Relaxed point defects in GeAlLaCaO6 (R3)

Each is one defect in a periodic cell, named by the atoms that it adds and removes. Nearby atoms may have rearranged, and its site needn't be the most stable one. Unless it was free, the lattice is the bulk crystal's, which may come from another functional.

One interstitial H atom (Al4Ca4Ge4HLa4O24, net moment 1 μB), relaxed in r2SCAN with the lattice free:
41
Lattice="5.3311 3.1058 -4.4126 5.379 -3.1363 4.4501 0.0023 -6.2029 -4.4041" pbc="T T T"
La 5.381 -3.218 -5.566
O 6.331 -0.967 -5.615
O 2.886 -3.131 -5.491
O 8.105 -3.455 -5.188
Ge 2.683 -1.566 -4.403
Ge 8.125 -1.68 -4.168
Ca 2.827 -4.706 -3.532
O 5.415 -4.564 -3.511
O 10.382 -4.626 -3.412
O 4.246 -2.029 -3.4
Ca 5.45 0.022 -3.397
O 6.836 -6.818 -3.28
O 4.151 2.135 -3.273
O 1.458 -6.667 -3.226
O 1.577 -2.579 -3.235
O 4.144 -6.899 -3.117
Ca 7.97 -4.694 -3.134
O 6.891 -2.394 -2.928
Al 5.348 -3.133 -2.184
Al 2.685 1.535 -2.212
Al 8.047 1.508 -2.168
H 1.932 -4.014 -1.474
O 3.804 -3.891 -1.504
O 6.547 0.626 -1.317
O 9.163 -3.726 -1.18
O 9.346 0.443 -1.191
O 6.638 -8.417 -1.08
La 5.328 -6.256 -1.05
La 2.749 -1.579 -1.134
O 3.923 0.586 -1.082
O 6.528 -4.176 -0.991
O 0.258 -1.605 -0.99
La 8.015 -1.576 -0.942
O 5.349 -1.738 -0.825
Ge 0.018 0.004 -0.005
Ge 5.382 -0.039 0.008
O 2.638 -2.922 0.937
O 4.323 -5.115 1.148
O 7.83 -3.13 1.115
Ca 5.398 -3.024 1.22
Al 5.321 -6.208 2.177
